Relaxed structures from a DFT study of MoH2Cp2 adsorbed on Mo(110) precovered with 4.6 H per nm²

They can include metastable forms and reference structures, such as a clean host or a free molecule. Learned potentials proposed many of the starting structures, and made any amorphous part.

A slab (C10H20Mo101), relaxed in rev-vdW-DF2 with the first 50 atoms held:
131
Lattice="13.6343 0 0 -4.5448 12.8545 0 0 0 25" pbc="T T F"
Mo 0 0 6
Mo 2.727 0 6
Mo 5.454 0 6
Mo 8.181 0 6
Mo 10.907 0 6
Mo -0.909 2.571 6
Mo 1.818 2.571 6
Mo 4.545 2.571 6
Mo 7.272 2.571 6
Mo 9.998 2.571 6
Mo -1.818 5.142 6
Mo 0.909 5.142 6
Mo 3.636 5.142 6
Mo 6.363 5.142 6
Mo 9.089 5.142 6
Mo -2.727 7.713 6
Mo 0 7.713 6
Mo 2.727 7.713 6
Mo 5.454 7.713 6
Mo 8.181 7.713 6
Mo -3.636 10.284 6
Mo -0.909 10.284 6
Mo 1.818 10.284 6
Mo 4.545 10.284 6
Mo 7.272 10.284 6
Mo 0.909 1.286 8.226
Mo 3.636 1.286 8.226
Mo 6.363 1.286 8.226
Mo 9.089 1.286 8.226
Mo 11.816 1.286 8.226
Mo 0 3.856 8.226
Mo 2.727 3.856 8.226
Mo 5.454 3.856 8.226
Mo 8.181 3.856 8.226
Mo 10.907 3.856 8.226
Mo -0.909 6.427 8.226
Mo 1.818 6.427 8.226
Mo 4.545 6.427 8.226
Mo 7.272 6.427 8.226
Mo 9.999 6.427 8.226
Mo -1.818 8.998 8.226
Mo 0.909 8.998 8.226
Mo 3.636 8.998 8.226
Mo 6.363 8.998 8.226
Mo 9.089 8.998 8.226
Mo -2.727 11.569 8.226
Mo 0 11.569 8.226
Mo 2.727 11.569 8.226
Mo 5.454 11.569 8.226
Mo 8.181 11.569 8.226
Mo 0.002 0.023 10.403
Mo 1.826 2.571 10.448
Mo 10.008 2.588 10.447
Mo 3.634 5.144 10.447
Mo 9.096 5.139 10.444
Mo 5.438 7.697 10.404
Mo 1.806 10.278 10.428
Mo 7.264 10.286 10.442
Mo 10.904 0.012 10.457
Mo 7.289 2.546 10.47
Mo -0.91 2.577 10.465
Mo 4.557 2.56 10.465
Mo 0.922 5.146 10.46
Mo 6.362 5.143 10.458
Mo 11.806 5.151 10.453
Mo -0.015 7.708 10.46
Mo 2.716 7.71 10.477
Mo 8.179 7.714 10.464
Mo 10.892 7.72 10.473
Mo -3.635 10.282 10.462
Mo -0.901 10.283 10.451
Mo 4.526 10.277 10.465
Mo 0.937 12.838 10.463
Mo 3.659 12.839 10.484
Mo -1.81 12.853 10.456
Mo 0.958 1.31 12.575
Mo 3.682 1.272 12.599
Mo 11.855 1.316 12.616
Mo 5.469 3.839 12.579
Mo 0.004 3.865 12.624
Mo 8.238 3.859 12.64
Mo 10.917 3.893 12.599
Mo -0.907 6.424 12.62
Mo 1.812 6.387 12.633
Mo 4.538 6.386 12.592
Mo 7.23 6.422 12.57
Mo 0.885 8.967 12.595
Mo 3.607 8.96 12.576
Mo 6.358 8.973 12.572
Mo -0.006 11.527 12.609
Mo -2.724 11.593 12.571
Mo 8.217 11.601 12.554
Mo 6.416 1.231 12.668
Mo 9.136 1.332 12.685
Mo 2.729 3.838 12.668
Mo 10.01 6.449 12.652
Mo -1.872 8.998 12.669
Mo 2.659 11.504 12.68
Mo 5.48 11.562 12.723
Mo 8.98 9.072 12.753
H 6.766 2.992 13.696
H 12.204 2.993 13.74
H 8.542 5.555 13.727
H 0.528 7.336 13.74
H -1.484 10.657 13.739
H 2.406 2.159 13.75
H 3.104 5.492 13.762
H 10.319 8.131 13.808
H 3.34 10.915 14.376
H 9.747 0.96 14.465
C 7.341 9.394 14.66
C 5.916 9.841 14.659
C 8.179 10.625 14.658
C 7.251 11.791 14.651
Mo 3.837 12.641 14.821
C 5.857 11.314 14.858
H 5.686 1.446 15.112
H 5.156 9.223 15.147
H 7.557 12.725 15.135
H 7.617 8.544 15.291
H 9.083 10.676 15.271
C 6.482 0.946 15.673
H 5.367 11.665 15.817
H 1.125 11.729 15.902
H 7.982 2.579 15.99
C 1.901 12.454 16.134
C 7.667 1.556 16.179
C 3.053 12.227 16.946
C 8.358 0.591 16.975
H 9.28 0.763 17.525
H 3.291 11.306 17.471

A slab (C10H20Mo101), relaxed in rev-vdW-DF2 with the first 50 atoms held:
131
Lattice="13.6343 0 0 -4.5448 12.8545 0 0 0 25" pbc="T T F"
Mo 0 0 6
Mo 2.727 0 6
Mo 5.454 0 6
Mo 8.181 0 6
Mo 10.907 0 6
Mo -0.909 2.571 6
Mo 1.818 2.571 6
Mo 4.545 2.571 6
Mo 7.272 2.571 6
Mo 9.998 2.571 6
Mo -1.818 5.142 6
Mo 0.909 5.142 6
Mo 3.636 5.142 6
Mo 6.363 5.142 6
Mo 9.089 5.142 6
Mo -2.727 7.713 6
Mo 0 7.713 6
Mo 2.727 7.713 6
Mo 5.454 7.713 6
Mo 8.181 7.713 6
Mo -3.636 10.284 6
Mo -0.909 10.284 6
Mo 1.818 10.284 6
Mo 4.545 10.284 6
Mo 7.272 10.284 6
Mo 0.909 1.286 8.226
Mo 3.636 1.286 8.226
Mo 6.363 1.286 8.226
Mo 9.089 1.286 8.226
Mo 11.816 1.286 8.226
Mo 0 3.856 8.226
Mo 2.727 3.856 8.226
Mo 5.454 3.856 8.226
Mo 8.181 3.856 8.226
Mo 10.907 3.856 8.226
Mo -0.909 6.427 8.226
Mo 1.818 6.427 8.226
Mo 4.545 6.427 8.226
Mo 7.272 6.427 8.226
Mo 9.999 6.427 8.226
Mo -1.818 8.998 8.226
Mo 0.909 8.998 8.226
Mo 3.636 8.998 8.226
Mo 6.363 8.998 8.226
Mo 9.089 8.998 8.226
Mo -2.727 11.569 8.226
Mo 0 11.569 8.226
Mo 2.727 11.569 8.226
Mo 5.454 11.569 8.226
Mo 8.181 11.569 8.226
Mo 0.013 0.018 10.402
Mo 10.007 2.588 10.445
Mo 3.636 5.141 10.446
Mo 9.094 5.141 10.444
Mo 5.432 7.695 10.409
Mo -0.901 10.274 10.445
Mo 1.81 10.267 10.441
Mo 7.269 10.29 10.441
Mo 10.91 0.011 10.455
Mo 7.296 2.549 10.473
Mo -0.909 2.575 10.47
Mo 1.82 2.577 10.453
Mo 4.553 2.57 10.459
Mo 0.91 5.143 10.467
Mo 6.365 5.138 10.46
Mo 11.809 5.154 10.462
Mo -0.013 7.703 10.459
Mo 2.729 7.711 10.464
Mo 8.179 7.714 10.461
Mo 10.889 7.724 10.47
Mo -3.634 10.28 10.459
Mo 4.53 10.282 10.47
Mo 0.938 12.839 10.466
Mo 3.663 12.84 10.483
Mo -1.814 12.852 10.453
Mo 0.983 1.279 12.587
Mo 3.666 1.281 12.589
Mo 11.857 1.33 12.584
Mo 2.772 3.803 12.633
Mo 8.221 3.847 12.636
Mo 5.433 3.853 12.596
Mo 10.906 3.887 12.597
Mo -0.922 6.433 12.611
Mo 1.827 6.392 12.614
Mo 4.525 6.393 12.572
Mo 7.233 6.42 12.567
Mo 0.9 8.967 12.567
Mo 3.62 8.955 12.604
Mo 6.356 8.968 12.568
Mo 0.016 11.517 12.632
Mo -2.721 11.597 12.572
Mo 8.223 11.584 12.555
Mo 6.441 1.234 12.677
Mo 9.129 1.319 12.698
Mo 0.023 3.855 12.697
Mo 10.007 6.434 12.656
Mo -1.83 8.989 12.656
Mo 8.994 9.06 12.746
Mo 2.694 11.491 12.689
Mo 5.511 11.579 12.738
H 4.895 0.341 13.704
H 6.743 2.981 13.703
H 12.19 2.997 13.746
H 0.372 5.525 13.741
H 8.534 5.552 13.725
H -1.474 10.654 13.737
H 1.308 2.924 13.766
H 10.343 8.116 13.787
H 3.349 10.876 14.378
H 9.737 0.936 14.481
C 8.177 10.57 14.647
C 7.243 11.737 14.638
C 7.334 9.343 14.658
C 5.911 9.786 14.674
C 5.853 11.26 14.87
Mo 3.855 12.6 14.851
H 7.551 12.674 15.115
H 5.156 9.165 15.168
H 5.871 1.606 15.345
H 7.621 8.482 15.269
H 9.071 10.626 15.275
H 5.391 11.611 15.839
C 6.613 0.995 15.854
H 1.097 11.832 15.903
C 1.936 12.468 16.175
H 8.245 2.463 16.275
C 7.848 1.457 16.384
C 3.079 12.078 16.943
C 8.472 0.374 17.072
H 3.25 11.097 17.381
H 9.413 0.425 17.614

A slab (C10H20Mo101), relaxed in rev-vdW-DF2 with the first 50 atoms held:
131
Lattice="13.6343 0 0 -4.5448 12.8545 0 0 0 25" pbc="T T F"
Mo 0 0 6
Mo 2.727 0 6
Mo 5.454 0 6
Mo 8.181 0 6
Mo 10.907 0 6
Mo -0.909 2.571 6
Mo 1.818 2.571 6
Mo 4.545 2.571 6
Mo 7.272 2.571 6
Mo 9.998 2.571 6
Mo -1.818 5.142 6
Mo 0.909 5.142 6
Mo 3.636 5.142 6
Mo 6.363 5.142 6
Mo 9.089 5.142 6
Mo -2.727 7.713 6
Mo 0 7.713 6
Mo 2.727 7.713 6
Mo 5.454 7.713 6
Mo 8.181 7.713 6
Mo -3.636 10.284 6
Mo -0.909 10.284 6
Mo 1.818 10.284 6
Mo 4.545 10.284 6
Mo 7.272 10.284 6
Mo 0.909 1.286 8.226
Mo 3.636 1.286 8.226
Mo 6.363 1.286 8.226
Mo 9.089 1.286 8.226
Mo 11.816 1.286 8.226
Mo 0 3.856 8.226
Mo 2.727 3.856 8.226
Mo 5.454 3.856 8.226
Mo 8.181 3.856 8.226
Mo 10.907 3.856 8.226
Mo -0.909 6.427 8.226
Mo 1.818 6.427 8.226
Mo 4.545 6.427 8.226
Mo 7.272 6.427 8.226
Mo 9.999 6.427 8.226
Mo -1.818 8.998 8.226
Mo 0.909 8.998 8.226
Mo 3.636 8.998 8.226
Mo 6.363 8.998 8.226
Mo 9.089 8.998 8.226
Mo -2.727 11.569 8.226
Mo 0 11.569 8.226
Mo 2.727 11.569 8.226
Mo 5.454 11.569 8.226
Mo 8.181 11.569 8.226
Mo 2.745 0.016 10.42
Mo -0.9 2.564 10.449
Mo 0.907 5.143 10.448
Mo 6.365 5.125 10.443
Mo 2.732 7.714 10.439
Mo 8.185 7.688 10.437
Mo -0.909 10.289 10.443
Mo 4.558 10.278 10.443
Mo 0.915 12.852 10.448
Mo 0.015 0 10.454
Mo 8.189 -0.001 10.459
Mo 1.815 2.577 10.456
Mo 4.552 2.572 10.453
Mo 7.281 2.564 10.456
Mo 10.006 2.568 10.452
Mo 3.627 5.146 10.456
Mo 9.069 5.13 10.454
Mo 11.803 5.159 10.469
Mo -0.01 7.717 10.458
Mo 5.471 7.7 10.471
Mo 10.886 7.729 10.472
Mo -3.63 10.287 10.466
Mo 1.819 10.278 10.454
Mo 7.296 10.263 10.481
Mo 6.383 12.838 10.456
Mo 6.415 1.236 12.626
Mo 0.94 1.276 12.58
Mo 3.661 1.301 12.602
Mo 9.091 1.272 12.611
Mo 11.858 1.253 12.634
Mo 0.025 3.847 12.642
Mo 5.471 3.808 12.612
Mo 8.21 3.777 12.574
Mo 2.715 3.855 12.607
Mo 10.898 3.861 12.594
Mo 1.836 6.414 12.648
Mo 4.494 6.419 12.566
Mo -0.918 6.464 12.604
Mo 0.886 9.026 12.6
Mo 3.662 8.97 12.64
Mo 6.351 9 12.603
Mo -2.695 11.593 12.617
Mo 0.043 11.569 12.592
Mo 2.751 11.565 12.597
Mo 7.291 6.409 12.735
Mo 10.02 6.365 12.699
Mo -1.762 9.011 12.666
Mo 9.112 8.955 12.696
Mo 5.503 11.533 12.653
Mo 8.2 11.554 12.697
H 5.788 5.429 13.603
H 4.924 0.375 13.723
H 10.394 0.364 13.736
H 3.996 2.943 13.73
H 12.196 2.936 13.717
H 0.364 5.529 13.735
H 2.181 8.108 13.726
H 4.016 10.659 13.741
C 7.559 8.118 14.541
H -2.213 9.211 14.533
H 8.447 10.995 14.533
C 9.692 7.13 14.848
C 9.009 8.462 14.826
Mo -3.451 10.515 14.803
C 8.679 6.101 14.915
C 7.37 6.706 14.896
H 6.781 8.844 14.871
H 8.863 5.094 15.291
H 10.669 7.016 15.324
H 1.399 0.682 15.404
H 6.515 6.324 15.449
H -0.858 12.093 15.393
H 9.076 9.035 15.794
C -1.796 11.796 15.852
C -3.004 12.559 15.859
C -2.008 10.632 16.657
C -3.958 11.862 16.665
H -1.275 9.855 16.855
H 8.658 12.184 16.867
C -3.334 10.686 17.167
H 9.835 9.944 17.812

A slab (C10H20Mo101), relaxed in rev-vdW-DF2 with the first 50 atoms held:
131
Lattice="13.6343 0 0 -4.5448 12.8545 0 0 0 25" pbc="T T F"
Mo 0 0 6
Mo 2.727 0 6
Mo 5.454 0 6
Mo 8.181 0 6
Mo 10.907 0 6
Mo -0.909 2.571 6
Mo 1.818 2.571 6
Mo 4.545 2.571 6
Mo 7.272 2.571 6
Mo 9.998 2.571 6
Mo -1.818 5.142 6
Mo 0.909 5.142 6
Mo 3.636 5.142 6
Mo 6.363 5.142 6
Mo 9.089 5.142 6
Mo -2.727 7.713 6
Mo 0 7.713 6
Mo 2.727 7.713 6
Mo 5.454 7.713 6
Mo 8.181 7.713 6
Mo -3.636 10.284 6
Mo -0.909 10.284 6
Mo 1.818 10.284 6
Mo 4.545 10.284 6
Mo 7.272 10.284 6
Mo 0.909 1.286 8.226
Mo 3.636 1.286 8.226
Mo 6.363 1.286 8.226
Mo 9.089 1.286 8.226
Mo 11.816 1.286 8.226
Mo 0 3.856 8.226
Mo 2.727 3.856 8.226
Mo 5.454 3.856 8.226
Mo 8.181 3.856 8.226
Mo 10.907 3.856 8.226
Mo -0.909 6.427 8.226
Mo 1.818 6.427 8.226
Mo 4.545 6.427 8.226
Mo 7.272 6.427 8.226
Mo 9.999 6.427 8.226
Mo -1.818 8.998 8.226
Mo 0.909 8.998 8.226
Mo 3.636 8.998 8.226
Mo 6.363 8.998 8.226
Mo 9.089 8.998 8.226
Mo -2.727 11.569 8.226
Mo 0 11.569 8.226
Mo 2.727 11.569 8.226
Mo 5.454 11.569 8.226
Mo 8.181 11.569 8.226
Mo 0.009 0.009 10.432
Mo 1.814 2.568 10.443
Mo 10.004 2.595 10.441
Mo 3.634 5.138 10.445
Mo 9.088 5.146 10.441
Mo 5.441 7.705 10.419
Mo 10.908 7.706 10.448
Mo 1.804 10.277 10.438
Mo 7.267 10.305 10.44
Mo 2.721 0.002 10.458
Mo 10.909 0.009 10.456
Mo -0.906 2.576 10.457
Mo 4.545 2.568 10.459
Mo 7.291 2.552 10.465
Mo 0.922 5.145 10.462
Mo 6.362 5.143 10.453
Mo -1.817 5.151 10.46
Mo -0.006 7.707 10.464
Mo 2.716 7.711 10.466
Mo 8.174 7.718 10.458
Mo -3.633 10.286 10.456
Mo -0.911 10.28 10.455
Mo 4.53 10.28 10.482
Mo 0.929 12.844 10.466
Mo 3.661 12.844 10.481
Mo 0.938 1.261 12.577
Mo 3.618 1.301 12.594
Mo 11.85 1.32 12.582
Mo 0.032 3.844 12.623
Mo 2.732 3.834 12.645
Mo 5.45 3.845 12.58
Mo 8.228 3.862 12.633
Mo 10.924 3.879 12.584
Mo -0.917 6.439 12.646
Mo 1.822 6.399 12.617
Mo 4.548 6.377 12.585
Mo 7.246 6.422 12.604
Mo 9.985 6.428 12.638
Mo 6.333 8.917 12.628
Mo -1.881 9.035 12.645
Mo 0.919 8.968 12.598
Mo 3.628 8.991 12.602
Mo 9.07 9.035 12.6
Mo 0.001 11.529 12.633
Mo 8.145 11.536 12.632
Mo -2.764 11.598 12.607
Mo 6.411 1.232 12.669
Mo 9.129 1.343 12.69
Mo 2.68 11.524 12.673
Mo 5.46 11.583 12.755
H 4.873 0.359 13.703
H 6.75 2.988 13.68
H 12.211 2.982 13.728
H 3.112 5.5 13.744
H -2.224 7.334 13.744
H 0.558 7.327 13.739
H -1.483 10.672 13.748
H 8.532 5.554 13.766
H 9.916 0.851 14.386
C 7.678 9.979 14.546
H 3 11.209 14.525
C 7.034 11.349 14.627
C 5.338 9.674 14.695
C 6.61 8.981 14.782
Mo 3.836 12.795 14.849
C 5.566 11.138 14.869
H 8.644 9.808 15.05
H 4.414 9.222 15.083
H 7.51 12.151 15.203
H 6.774 8.063 15.347
H 5.823 1.719 15.363
H 8.252 2.829 15.791
H 5.191 11.563 15.843
C 6.663 1.247 15.866
C 7.94 1.838 16.11
H 1.281 12.105 16.425
C 2.104 12.815 16.469
C 8.71 0.92 16.898
C 3.355 12.612 17.119
H 9.708 1.095 17.29
H 3.639 11.729 17.687
